Relaxed structures from a DFT study of these cases:
- tetrakis(dimethylamido)hafnium adsorbed on 4H-SiC(0001), with one H on each top Si atom
- the reaction Si-H* + Hf(NMe2)4 → Si-Hf(NMe2)3* + HNMe2 (Hf(NMe2)4 = tetrakis(dimethylamido)hafnium) on 4H-SiC(0001), with one H on each top Si atom
- the reaction Si-H* + Hf(NMe2)4 → Si-NMe2* + HfH(NMe2)3 (Hf(NMe2)4 = tetrakis(dimethylamido)hafnium) on 4H-SiC(0001), with one H on each top Si atom

They can include metastable forms and reference structures, such as a clean host or a free molecule. Learned potentials proposed many of the starting structures, and made any amorphous part.

A slab (C56H48HfN4Si48), relaxed in r2SCAN+rVV10 with the first 36 atoms held:
157
Lattice="10.6518 0 0 -5.3259 9.2248 0 0 0 32.5" pbc="T T F"
H 0 0 6
H 5.326 0 6
H 2.663 1.537 6
H 7.989 1.537 6
H 0 3.075 6
H 5.326 3.075 6
H -2.663 4.612 6
H 2.663 4.612 6
H 0 6.15 6
H 5.326 6.15 6
H -2.663 7.687 6
H 2.663 7.687 6
C 0 0 7.098
C 5.326 0 7.098
C 2.663 1.537 7.098
C 7.989 1.537 7.098
C 0 3.075 7.098
C 5.326 3.075 7.098
C -2.663 4.612 7.098
C 2.663 4.612 7.098
C 0 6.15 7.098
C 5.326 6.15 7.098
C -2.663 7.687 7.098
C 2.663 7.687 7.098
Si 3.551 0 7.729
Si 8.876 0 7.729
Si 0.888 1.537 7.729
Si 6.214 1.537 7.729
Si -1.775 3.075 7.729
Si 3.551 3.075 7.729
Si 0.888 4.612 7.729
Si 6.214 4.612 7.729
Si -1.775 6.15 7.729
Si 3.551 6.15 7.729
Si -4.438 7.687 7.729
Si 0.888 7.687 7.729
C 3.551 0 9.617
C 8.877 0 9.617
C 0.888 1.537 9.617
C 6.214 1.538 9.617
C -1.775 3.075 9.617
C 3.551 3.075 9.618
C 0.888 4.612 9.616
C 6.214 4.612 9.617
C -1.775 6.15 9.617
C 3.551 6.15 9.617
C -4.438 7.687 9.617
C 0.888 7.687 9.617
Si 0 0 10.246
Si 5.326 0 10.245
Si 2.663 1.537 10.246
Si 7.989 1.538 10.246
Si 0 3.075 10.245
Si 5.326 3.075 10.246
Si -2.663 4.612 10.246
Si 2.663 4.612 10.246
Si 0 6.149 10.246
Si 5.326 6.15 10.245
Si -2.663 7.687 10.246
Si 2.663 7.687 10.246
C 0.001 0 12.13
C 5.326 0 12.128
C 2.663 1.537 12.13
C 7.989 1.537 12.13
C 0.001 3.074 12.128
C 5.326 3.075 12.13
C -2.663 4.612 12.129
C 2.663 4.612 12.13
C 0.001 6.149 12.129
C 5.326 6.149 12.128
C -2.663 7.687 12.129
C 2.663 7.687 12.13
Si 1.776 -0.001 12.766
Si 7.101 0 12.763
Si -0.887 1.538 12.763
Si 4.439 1.537 12.763
Si 1.775 3.075 12.764
Si 7.102 3.075 12.766
Si -0.888 4.612 12.762
Si 4.438 4.612 12.764
Si -3.55 6.15 12.762
Si 1.775 6.15 12.766
Si -0.887 7.687 12.762
Si 4.439 7.687 12.763
C 7.101 -0.001 14.654
C -0.887 1.538 14.655
C 4.438 1.536 14.656
C 1.775 3.075 14.657
C 7.101 3.075 14.661
C -0.888 4.611 14.651
C 4.438 4.613 14.656
C 1.775 6.15 14.661
C -3.551 6.15 14.652
C -0.886 7.687 14.651
C 4.439 7.687 14.654
C -3.55 9.224 14.661
Si 10.651 0 15.273
Si 2.664 1.538 15.273
Si 7.99 1.535 15.272
Si -0.002 3.076 15.272
Si 5.324 3.074 15.271
Si -2.661 4.616 15.274
Si 2.663 4.612 15.273
Si -0.005 6.148 15.275
Si 5.328 6.15 15.27
Si -2.659 7.684 15.274
Si 2.665 7.689 15.271
Si -0.001 9.222 15.272
H 10.638 0.002 16.763
H 2.669 1.546 16.764
H 7.994 1.52 16.762
H -0.004 3.079 16.765
H 5.312 3.074 16.763
H -2.656 4.638 16.763
H 2.668 4.607 16.765
H -0.031 6.138 16.762
H 5.33 6.149 16.763
H -2.637 7.666 16.762
H 2.676 7.701 16.761
H -0.003 9.223 16.764
H 7.05 3.125 18.363
H 1.634 6.291 18.374
H -3.445 9.195 18.445
H -4.216 7.642 18.775
H 0.642 7.644 18.93
H 8.709 3.127 18.966
H 1.042 3.965 19.178
H 5.48 4.924 19.159
C 1.093 6.699 19.24
C -3.648 8.456 19.234
C 7.67 3.305 19.252
H 4.03 0.52 19.615
N 0.085 5.782 19.714
N 7.499 4.648 19.754
N -2.426 7.965 19.824
H 7.385 2.55 20.001
H 1.849 6.913 20.015
H -4.296 8.95 19.976
C 0.646 4.491 20.061
C 6.112 4.941 20.06
Hf -1.829 6.078 20.323
C -1.64 9.043 20.391
H -0.115 3.842 20.514
H 6.01 5.939 20.507
H 5.688 4.22 20.776
H 1.465 4.584 20.79
H -0.746 8.656 20.894
H 3.118 0.397 21.136
N -1.677 5.966 22.361
H 0.241 6.826 22.408
H 7.115 5.05 22.701
C -0.537 6.475 23.092
C -2.685 5.447 23.258
H -0.086 5.698 23.73
H -0.808 7.315 23.751
H -2.291 4.63 23.881
H -3.064 6.22 23.944

A slab (C56H48HfN4Si48), relaxed in r2SCAN+rVV10 with the first 36 atoms held:
157
Lattice="10.6518 0 0 -5.3259 9.2248 0 0 0 32.5" pbc="T T F"
H 0 0 6
H 5.326 0 6
H 2.663 1.537 6
H 7.989 1.537 6
H 0 3.075 6
H 5.326 3.075 6
H -2.663 4.612 6
H 2.663 4.612 6
H 0 6.15 6
H 5.326 6.15 6
H -2.663 7.687 6
H 2.663 7.687 6
C 0 0 7.098
C 5.326 0 7.098
C 2.663 1.537 7.098
C 7.989 1.537 7.098
C 0 3.075 7.098
C 5.326 3.075 7.098
C -2.663 4.612 7.098
C 2.663 4.612 7.098
C 0 6.15 7.098
C 5.326 6.15 7.098
C -2.663 7.687 7.098
C 2.663 7.687 7.098
Si 3.551 0 7.729
Si 8.876 0 7.729
Si 0.888 1.537 7.729
Si 6.214 1.537 7.729
Si -1.775 3.075 7.729
Si 3.551 3.075 7.729
Si 0.888 4.612 7.729
Si 6.214 4.612 7.729
Si -1.775 6.15 7.729
Si 3.551 6.15 7.729
Si -4.438 7.687 7.729
Si 0.888 7.687 7.729
C 3.551 0 9.617
C 8.877 0 9.617
C 0.888 1.537 9.617
C 6.214 1.537 9.617
C -1.775 3.075 9.617
C 3.551 3.075 9.617
C 0.888 4.612 9.617
C 6.214 4.612 9.617
C -1.775 6.15 9.617
C 3.551 6.15 9.617
C -4.438 7.687 9.617
C 0.888 7.687 9.617
Si 0 0 10.245
Si 5.326 0 10.246
Si 2.663 1.537 10.246
Si 7.989 1.538 10.246
Si 0 3.075 10.245
Si 5.326 3.075 10.246
Si -2.663 4.612 10.246
Si 2.663 4.613 10.246
Si 0.001 6.15 10.246
Si 5.326 6.15 10.246
Si -2.663 7.687 10.246
Si 2.663 7.687 10.246
C 0.001 -0.001 12.128
C 5.326 0 12.13
C 2.663 1.537 12.13
C 7.989 1.538 12.129
C 0 3.075 12.128
C 5.327 3.075 12.13
C -2.663 4.613 12.13
C 2.664 4.612 12.129
C 5.326 6.15 12.129
C 0.001 6.15 12.13
C -2.662 7.687 12.13
C 2.663 7.687 12.13
Si 1.776 0 12.764
Si 7.101 0 12.763
Si -0.887 1.537 12.762
Si 4.439 1.538 12.765
Si 1.775 3.075 12.763
Si 7.102 3.075 12.765
Si -0.886 4.613 12.762
Si 4.439 4.612 12.764
Si 1.776 6.149 12.766
Si -3.551 6.15 12.764
Si -0.887 7.687 12.765
Si 4.439 7.687 12.764
C 1.776 -0.001 14.656
C 7.1 0 14.653
C -0.887 1.536 14.652
C 4.438 1.539 14.659
C 1.774 3.075 14.654
C 7.103 3.075 14.659
C -0.885 4.613 14.652
C 4.44 4.612 14.654
C 1.777 6.149 14.66
C -3.551 6.151 14.657
C -0.887 7.687 14.658
C 4.439 7.687 14.656
Si 0 0 15.272
Si 5.327 0 15.273
Si 2.661 1.539 15.271
Si 7.991 1.535 15.271
Si -0.002 3.073 15.269
Si 5.327 3.077 15.277
Si -2.66 4.615 15.269
Si 2.666 4.61 15.276
Si 0.001 6.149 15.275
Si 5.325 6.149 15.274
Si -2.663 7.687 15.274
Si 2.664 7.69 15.271
H 0.001 0.002 16.764
H 5.331 0 16.764
H 2.649 1.542 16.761
H 7.996 1.524 16.761
H -0.013 3.066 16.758
H 5.324 3.085 16.769
H -2.647 4.624 16.757
H 2.681 4.597 16.765
H -0.001 6.146 16.766
H 5.318 6.146 16.765
H -2.663 7.688 16.766
H 2.664 7.702 16.761
H 7.382 3.175 18.387
H 1.081 4.091 18.501
H 2.392 6.186 18.519
H 4.15 1.793 18.663
H 6.839 5.644 18.679
H 3.019 0.546 19.204
H 4.771 0.274 19.318
C 3.98 1.031 19.439
C 7.106 3.054 19.444
C 1.384 3.938 19.548
H 6.726 2.037 19.573
C 2.645 5.964 19.567
H 1.411 2.861 19.736
C 6.623 5.381 19.726
N 2.669 4.541 19.826
H 3.619 6.421 19.77
N 6.122 4.029 19.861
H 8.036 3.141 20.029
H 5.898 6.108 20.105
H 0.588 4.371 20.175
H 1.901 6.48 20.195
H -3.097 5.524 20.296
Hf 4.29 3.628 20.678
N 3.989 1.629 20.758
H 2.819 0.148 21.709
C 3.786 0.663 21.811
H -0.759 9.113 21.805
N 4.362 4.36 22.572
H 2.329 4.868 22.692
H 3.806 1.158 22.783
H 6.429 4.044 22.778
C 5.585 4.442 23.346
C 3.238 4.916 23.296
H 5.823 5.482 23.618
H 3.411 5.969 23.565
H 3.05 4.37 24.233
H 5.509 3.872 24.284

A slab (C56H48HfN4Si48), relaxed in r2SCAN+rVV10 with the first 36 atoms held:
157
Lattice="10.6518 0 0 -5.3259 9.2248 0 0 0 32.5" pbc="T T F"
H 0 0 6
H 5.326 0 6
H 2.663 1.537 6
H 7.989 1.537 6
H 0 3.075 6
H 5.326 3.075 6
H -2.663 4.612 6
H 2.663 4.612 6
H 0 6.15 6
H 5.326 6.15 6
H -2.663 7.687 6
H 2.663 7.687 6
C 0 0 7.098
C 5.326 0 7.098
C 2.663 1.537 7.098
C 7.989 1.537 7.098
C 0 3.075 7.098
C 5.326 3.075 7.098
C -2.663 4.612 7.098
C 2.663 4.612 7.098
C 0 6.15 7.098
C 5.326 6.15 7.098
C -2.663 7.687 7.098
C 2.663 7.687 7.098
Si 3.551 0 7.729
Si 8.876 0 7.729
Si 0.888 1.537 7.729
Si 6.214 1.537 7.729
Si -1.775 3.075 7.729
Si 3.551 3.075 7.729
Si 0.888 4.612 7.729
Si 6.214 4.612 7.729
Si -1.775 6.15 7.729
Si 3.551 6.15 7.729
Si -4.438 7.687 7.729
Si 0.888 7.687 7.729
C 3.551 0 9.617
C 8.877 0 9.617
C 0.888 1.537 9.617
C 6.214 1.537 9.617
C -1.775 3.075 9.617
C 3.551 3.075 9.617
C 0.888 4.612 9.617
C 6.214 4.612 9.617
C -1.775 6.15 9.617
C 3.551 6.15 9.617
C -4.438 7.687 9.617
C 0.888 7.687 9.617
Si 0 0 10.246
Si 5.326 0 10.245
Si 2.663 1.537 10.246
Si 7.989 1.537 10.246
Si 0 3.075 10.246
Si 5.326 3.075 10.245
Si -2.662 4.613 10.246
Si 2.664 4.612 10.246
Si 0 6.15 10.246
Si 5.326 6.15 10.246
Si -2.663 7.687 10.246
Si 2.664 7.687 10.246
C 0 0 12.13
C 5.326 0 12.128
C 2.663 1.537 12.13
C 7.99 1.537 12.129
C 0 3.076 12.129
C 5.326 3.075 12.129
C -2.662 4.613 12.13
C 2.664 4.612 12.129
C 0.001 6.15 12.13
C 5.326 6.15 12.13
C -2.663 7.687 12.129
C 2.664 7.687 12.129
Si 1.776 0 12.764
Si 7.102 -0.001 12.762
Si -0.887 1.538 12.763
Si 4.439 1.537 12.764
Si 1.775 3.076 12.763
Si 7.101 3.075 12.762
Si -0.887 4.613 12.766
Si 4.439 4.612 12.764
Si 1.776 6.15 12.764
Si -3.55 6.15 12.765
Si -0.887 7.688 12.763
Si 4.438 7.687 12.765
C 1.776 -0.001 14.657
C -0.886 1.538 14.656
C 4.439 1.537 14.656
C 1.775 3.076 14.655
C 7.1 3.074 14.653
C -0.887 4.614 14.66
C 4.44 4.612 14.657
C 1.777 6.15 14.655
C -3.55 6.15 14.658
C -0.887 7.689 14.654
C 4.438 7.687 14.658
C 1.777 9.223 14.652
Si 0.001 0 15.273
Si 5.329 0 15.272
Si 2.662 1.539 15.27
Si 7.989 1.536 15.266
Si 0 3.076 15.275
Si 5.327 3.074 15.273
Si 2.664 4.612 15.272
Si 7.987 4.61 15.272
Si 0.002 6.154 15.274
Si 5.326 6.15 15.275
Si -2.661 7.687 15.274
Si 2.662 7.687 15.275
H 0.002 0.002 16.765
H 2.655 1.546 16.758
H 7.988 1.536 16.754
H 0.001 3.074 16.767
H 5.327 3.071 16.765
H 2.667 4.609 16.762
H 7.976 4.6 16.762
H 5.327 6.15 16.766
H 0.008 6.175 16.762
H -2.657 7.687 16.766
H 2.657 7.686 16.767
H 0.019 9.222 16.763
H 3.964 0.316 18.544
H -1.345 5.498 18.462
H 8.672 0.322 18.605
H 1.142 5.272 18.608
H 7.104 2.28 18.696
H 2.28 0.144 19.05
H 3.117 1.699 19.245
C 3.242 0.607 19.323
C -1.323 5.946 19.466
H -2.155 6.65 19.537
C 8.309 0.065 19.611
C 1.047 5.69 19.622
C 6.807 1.926 19.695
N -0.064 6.61 19.732
H 3.079 8.204 19.722
N 6.942 0.49 19.826
H 5.773 2.236 19.864
H 1.996 6.184 19.859
H -1.509 5.128 20.182
H 8.997 0.532 20.334
H 0.939 4.839 20.314
H 7.44 2.459 20.423
N 3.703 0.197 20.632
Hf 0.162 8.472 20.557
H 1.801 0.112 21.547
C 2.792 0.569 21.687
H 2.641 1.659 21.725
N 0.708 8.106 22.477
H -0.285 6.258 22.581
H 3.182 0.247 22.652
H 7.166 0.634 22.707
C 0.322 6.916 23.208
C 1.538 8.979 23.281
H 1.2 6.345 23.545
H 2.451 8.469 23.623
H -0.265 7.165 24.104
H 6.333 0.102 24.179

A slab (C56H48HfN4Si48), relaxed in r2SCAN+rVV10 with the first 36 atoms held:
157
Lattice="10.6518 0 0 -5.3259 9.2248 0 0 0 32.5" pbc="T T F"
H 0 0 6
H 5.326 0 6
H 2.663 1.537 6
H 7.989 1.537 6
H 0 3.075 6
H 5.326 3.075 6
H -2.663 4.612 6
H 2.663 4.612 6
H 0 6.15 6
H 5.326 6.15 6
H -2.663 7.687 6
H 2.663 7.687 6
C 0 0 7.098
C 5.326 0 7.098
C 2.663 1.537 7.098
C 7.989 1.537 7.098
C 0 3.075 7.098
C 5.326 3.075 7.098
C -2.663 4.612 7.098
C 2.663 4.612 7.098
C 0 6.15 7.098
C 5.326 6.15 7.098
C -2.663 7.687 7.098
C 2.663 7.687 7.098
Si 3.551 0 7.729
Si 8.876 0 7.729
Si 0.888 1.537 7.729
Si 6.214 1.537 7.729
Si -1.775 3.075 7.729
Si 3.551 3.075 7.729
Si 0.888 4.612 7.729
Si 6.214 4.612 7.729
Si -1.775 6.15 7.729
Si 3.551 6.15 7.729
Si -4.438 7.687 7.729
Si 0.888 7.687 7.729
C 3.551 0 9.617
C 8.877 0 9.616
C 0.888 1.537 9.617
C 6.214 1.537 9.617
C -1.775 3.075 9.617
C 3.551 3.075 9.616
C 0.888 4.612 9.617
C 6.214 4.612 9.617
C -1.775 6.15 9.616
C 3.551 6.15 9.617
C -4.438 7.687 9.617
C 0.888 7.687 9.617
Si 0 0 10.246
Si 5.327 0 10.246
Si 2.663 1.538 10.246
Si 7.99 1.537 10.246
Si 0 3.075 10.246
Si 5.326 3.075 10.245
Si -2.662 4.613 10.246
Si 2.664 4.612 10.246
Si 0 6.15 10.246
Si 5.326 6.149 10.246
Si -2.662 7.687 10.246
Si 2.664 7.688 10.246
C 0 0 12.129
C 5.327 0 12.13
C 2.664 1.538 12.129
C 7.99 1.537 12.128
C 0 3.075 12.13
C 5.326 3.075 12.128
C -2.662 4.613 12.128
C 2.664 4.612 12.129
C 0 6.15 12.129
C 5.326 6.149 12.13
C -2.662 7.687 12.129
C 2.664 7.688 12.129
Si 1.776 0 12.761
Si 7.102 0 12.766
Si -0.887 1.537 12.765
Si 4.439 1.538 12.764
Si 1.776 3.075 12.764
Si 7.102 3.075 12.76
Si -0.888 4.612 12.766
Si 4.439 4.612 12.765
Si -3.55 6.149 12.764
Si 1.776 6.15 12.761
Si -0.887 7.687 12.764
Si 4.439 7.687 12.764
C 7.101 3.075 14.645
C 1.776 6.15 14.649
C 1.776 -0.001 14.652
C 7.102 0.001 14.661
C -0.887 1.538 14.658
C 4.439 1.537 14.657
C 1.776 3.075 14.658
C -0.888 4.612 14.661
C 4.439 4.612 14.66
C -3.55 6.15 14.657
C -0.887 7.687 14.658
C 4.439 7.687 14.658
Si 0.002 0 15.27
Si 5.326 0.001 15.274
Si 2.663 1.535 15.269
Si 7.988 1.544 15.275
Si 0 3.074 15.276
Si 5.332 3.074 15.275
Si 2.662 4.614 15.271
Si 7.985 4.608 15.275
Si 0.004 6.15 15.27
Si 5.327 6.149 15.275
Si -2.663 7.688 15.27
Si 2.663 7.685 15.271
H 0.015 -0.001 16.762
H 5.323 0.001 16.767
H 2.656 1.523 16.76
H 7.982 1.577 16.764
H 0.002 3.07 16.768
H 5.357 3.065 16.764
H 2.651 4.627 16.761
H 7.959 4.59 16.763
H 0.024 6.156 16.76
H 5.328 6.151 16.767
H -2.667 7.696 16.762
H 2.658 7.668 16.761
H 8.956 0.061 18.429
H 3.554 2.959 18.382
H -1.711 6.006 18.374
H 7.224 0.173 18.751
H -1.019 4.461 18.879
H 4.394 4.403 18.951
C 8.211 0.272 19.211
H 4.376 0.708 19.156
C -1.624 5.306 19.217
H 6.62 6.598 19.173
C 4.044 3.413 19.254
H -0.153 1.68 19.556
N 5.142 2.604 19.726
N 7.733 4.86 19.67
N 8.391 1.59 19.769
C 4.722 1.253 20.047
H 3.271 3.543 20.027
H -1.07 5.833 20.012
C 6.877 5.97 20.04
H 2.989 8.707 19.973
C -0.933 1.75 20.331
Hf 7.049 3.044 20.267
H 5.551 0.675 20.476
H 5.935 5.61 20.474
H 3.903 1.24 20.783
H -0.824 2.732 20.808
H -3.301 6.618 20.794
H 9.939 0.99 21.095
N 7.044 3.23 22.305
H -1.9 4.455 22.329
H 5.315 2.092 22.667
C 8.066 3.96 23.023
C 6.097 2.624 23.214
H 8.663 3.305 23.676
H 7.629 4.742 23.664
H 5.602 3.378 23.845
H 6.58 1.904 23.894

A slab (C54H41HfN3Si48), relaxed in r2SCAN+rVV10 with the first 36 atoms held:
147
Lattice="10.6518 0 0 -5.3259 9.2248 0 0 0 32.5" pbc="T T F"
H 0 0 6
H 5.326 0 6
H 2.663 1.537 6
H 7.989 1.537 6
H 0 3.075 6
H 5.326 3.075 6
H -2.663 4.612 6
H 2.663 4.612 6
H 0 6.15 6
H 5.326 6.15 6
H -2.663 7.687 6
H 2.663 7.687 6
C 0 0 7.098
C 5.326 0 7.098
C 2.663 1.537 7.098
C 7.989 1.537 7.098
C 0 3.075 7.098
C 5.326 3.075 7.098
C -2.663 4.612 7.098
C 2.663 4.612 7.098
C 0 6.15 7.098
C 5.326 6.15 7.098
C -2.663 7.687 7.098
C 2.663 7.687 7.098
Si 3.551 0 7.729
Si 8.877 0 7.729
Si 0.888 1.537 7.729
Si 6.214 1.537 7.729
Si -1.775 3.075 7.729
Si 3.551 3.075 7.729
Si 0.888 4.612 7.729
Si 6.213 4.612 7.729
Si -1.775 6.15 7.729
Si 3.551 6.15 7.729
Si -4.438 7.687 7.729
Si 0.888 7.687 7.729
C 3.55 -0.001 9.616
C 8.877 0 9.616
C 0.887 1.537 9.617
C 6.213 1.538 9.616
C -1.775 3.076 9.617
C 3.551 3.075 9.616
C 0.889 4.612 9.617
C 6.213 4.613 9.617
C -1.776 6.15 9.616
C 3.552 6.15 9.617
C -4.439 7.686 9.617
C 0.889 7.687 9.616
Si 5.326 0 10.242
Si 2.663 1.538 10.243
Si 7.99 1.537 10.243
Si 0 3.075 10.244
Si 5.326 3.077 10.247
Si -2.664 4.614 10.247
Si 2.665 4.613 10.247
Si 0 6.149 10.243
Si -2.664 7.686 10.247
Si 2.665 7.687 10.247
Si 5.325 9.223 10.247
Si 5.326 6.15 10.25
C 5.326 0 12.124
C 2.663 1.54 12.126
C 7.991 1.537 12.126
C 0 3.075 12.129
C 5.326 3.078 12.131
C -2.665 4.615 12.131
C 2.667 4.613 12.131
C -0.001 6.149 12.126
C 5.326 6.15 12.133
C -2.665 7.686 12.13
C 2.666 7.686 12.131
C 5.325 9.221 12.131
Si 1.775 0.001 12.756
Si 7.102 0 12.756
Si -0.887 1.535 12.76
Si 4.438 1.538 12.756
Si 1.777 3.077 12.761
Si 7.102 3.075 12.756
Si -0.89 4.613 12.761
Si 4.444 4.62 12.782
Si 1.775 6.149 12.756
Si 7.092 6.15 12.781
Si -0.888 7.687 12.756
Si 4.443 7.679 12.781
C 1.775 0.002 14.644
C 7.099 0.004 14.648
C 4.436 1.533 14.648
C 7.103 3.074 14.644
C 1.774 6.149 14.645
C -0.883 7.688 14.648
C -0.887 1.538 14.657
C 1.775 3.075 14.658
C -0.887 4.612 14.657
C 4.443 4.617 14.675
C 7.096 6.151 14.674
C 4.44 7.682 14.675
Si 5.326 0 15.26
Si 2.663 1.535 15.26
Si 7.987 1.539 15.259
Si 0 3.075 15.268
Si 5.327 3.073 15.256
Si 2.668 4.616 15.259
Si 7.983 4.614 15.256
Si 0.002 6.151 15.26
Si -2.662 7.689 15.255
Si 2.661 7.688 15.256
Si 5.327 9.219 15.257
Si 5.327 6.15 15.455
H 5.368 3.039 16.739
H -2.654 7.74 16.738
H 2.613 7.67 16.74
H 0.041 0.01 16.753
H 5.326 0 16.757
H 2.663 1.53 16.755
H 7.984 1.542 16.755
H -0.002 3.074 16.763
H 2.635 4.642 16.755
H 7.977 4.574 16.753
H 0.006 6.153 16.755
Hf 5.341 6.156 18.372
H 3.449 3.813 18.512
H -2.333 5.704 18.477
H 4.282 8.961 18.521
H 4.513 2.421 18.588
H -1.668 7.323 18.587
H 2.541 8.749 18.575
H 6.865 2.699 18.972
N 5.447 4.257 19.044
H 1.583 6.581 18.964
N 3.644 7.012 19.047
H -3.095 9.205 19.033
C 4.286 3.384 19.065
C -2.38 6.629 19.054
N -3.721 7.191 19.061
C 3.48 8.456 19.064
C 6.594 3.561 19.598
C 2.46 6.378 19.595
H 7.462 4.214 19.671
H 2.582 5.299 19.671
C -3.69 8.517 19.652
H -4.69 8.933 19.759
H 3.958 3.179 20.094
H -2.028 6.424 20.075
H 3.457 8.844 20.093
H 6.374 3.183 20.606
H 2.24 6.761 20.601
H -3.232 8.488 20.65

A slab (C54H41HfN3Si48), relaxed in r2SCAN+rVV10 with the first 36 atoms held:
147
Lattice="10.6518 0 0 -5.3259 9.2248 0 0 0 32.5" pbc="T T F"
H 0 0 6
H 5.326 0 6
H 2.663 1.537 6
H 7.989 1.537 6
H 0 3.075 6
H 5.326 3.075 6
H -2.663 4.612 6
H 2.663 4.612 6
H 0 6.15 6
H 5.326 6.15 6
H -2.663 7.687 6
H 2.663 7.687 6
C 0 0 7.098
C 5.326 0 7.098
C 2.663 1.537 7.098
C 7.989 1.537 7.098
C 0 3.075 7.098
C 5.326 3.075 7.098
C -2.663 4.612 7.098
C 2.663 4.612 7.098
C 0 6.15 7.098
C 5.326 6.15 7.098
C -2.663 7.687 7.098
C 2.663 7.687 7.098
Si 3.551 0 7.729
Si 8.876 0 7.729
Si 0.888 1.537 7.729
Si 6.214 1.537 7.729
Si -1.775 3.075 7.729
Si 3.551 3.075 7.729
Si 0.888 4.612 7.729
Si 6.214 4.612 7.729
Si -1.775 6.15 7.729
Si 3.551 6.15 7.729
Si -4.438 7.687 7.729
Si 0.888 7.687 7.729
C 3.55 -0.001 9.617
C 8.877 0 9.616
C 0.887 1.536 9.617
C 6.214 1.538 9.617
C -1.775 3.076 9.617
C 3.551 3.075 9.616
C 0.889 4.612 9.617
C 6.213 4.613 9.617
C -1.775 6.15 9.616
C 3.552 6.15 9.617
C 0.889 7.687 9.617
C 6.213 7.686 9.617
Si 5.326 0 10.242
Si 2.663 1.538 10.243
Si 7.99 1.537 10.244
Si 0 3.075 10.245
Si 5.326 3.077 10.247
Si -2.664 4.614 10.247
Si 2.665 4.613 10.247
Si 0 6.149 10.243
Si -2.664 7.686 10.247
Si 2.665 7.686 10.247
Si 5.325 9.223 10.247
Si 5.326 6.15 10.251
C 5.326 0 12.124
C 2.663 1.539 12.126
C 7.991 1.536 12.126
C 0 3.075 12.13
C 5.326 3.077 12.131
C -2.665 4.615 12.131
C 2.666 4.613 12.131
C -0.001 6.148 12.126
C 5.326 6.149 12.134
C -2.665 7.685 12.131
C 2.666 7.686 12.131
C 5.325 9.221 12.131
Si 1.775 0 12.756
Si 7.102 0 12.757
Si -0.886 1.535 12.761
Si 4.438 1.537 12.756
Si 1.777 3.077 12.761
Si 7.102 3.075 12.756
Si -0.89 4.612 12.761
Si 4.443 4.62 12.781
Si 1.775 6.149 12.756
Si 7.092 6.15 12.782
Si -0.888 7.687 12.756
Si 4.443 7.678 12.782
C 1.775 0.001 14.645
C 7.099 0.004 14.648
C 4.436 1.533 14.648
C 7.104 3.075 14.645
C 1.774 6.148 14.645
C -0.882 7.687 14.648
C -0.887 1.538 14.658
C 1.775 3.075 14.657
C -0.887 4.611 14.658
C 4.442 4.615 14.674
C 7.096 6.151 14.675
C 4.44 7.681 14.675
Si 5.326 0 15.26
Si 2.663 1.535 15.26
Si 7.987 1.539 15.26
Si 0 3.075 15.268
Si 5.327 3.072 15.255
Si 2.668 4.616 15.257
Si 7.984 4.615 15.258
Si 0.002 6.151 15.26
Si -2.661 7.689 15.256
Si 2.661 7.688 15.256
Si 5.327 9.218 15.258
Si 5.326 6.149 15.455
H 5.368 3.038 16.738
H -2.651 7.741 16.739
H 2.61 7.671 16.739
H 0.04 0.007 16.754
H 5.326 0.001 16.757
H 2.662 1.53 16.755
H 7.982 1.541 16.755
H 0.001 3.075 16.764
H 2.637 4.643 16.753
H 7.976 4.574 16.754
H 0.007 6.153 16.755
Hf 5.327 6.147 18.368
H 3.412 3.783 18.508
H -2.33 5.659 18.52
H 4.239 8.988 18.516
H 4.49 2.4 18.575
H -1.662 7.281 18.569
H 2.503 8.749 18.584
H 6.842 2.698 18.936
H 1.578 6.571 18.926
H -3.08 9.18 18.916
N 5.41 4.243 19.035
N 3.635 7.025 19.03
N -3.718 7.173 19.03
C 4.256 3.36 19.056
C -2.379 6.608 19.058
C 3.451 8.467 19.062
C 6.563 3.547 19.577
H 2.585 5.294 19.631
C 2.452 6.373 19.563
C -3.686 8.525 19.559
H -4.685 8.951 19.633
H 7.425 4.205 19.664
H 3.934 3.148 20.086
H -2.037 6.444 20.09
H 3.431 8.843 20.094
H 6.345 3.15 20.578
H 2.221 6.744 20.57
H -3.242 8.541 20.564
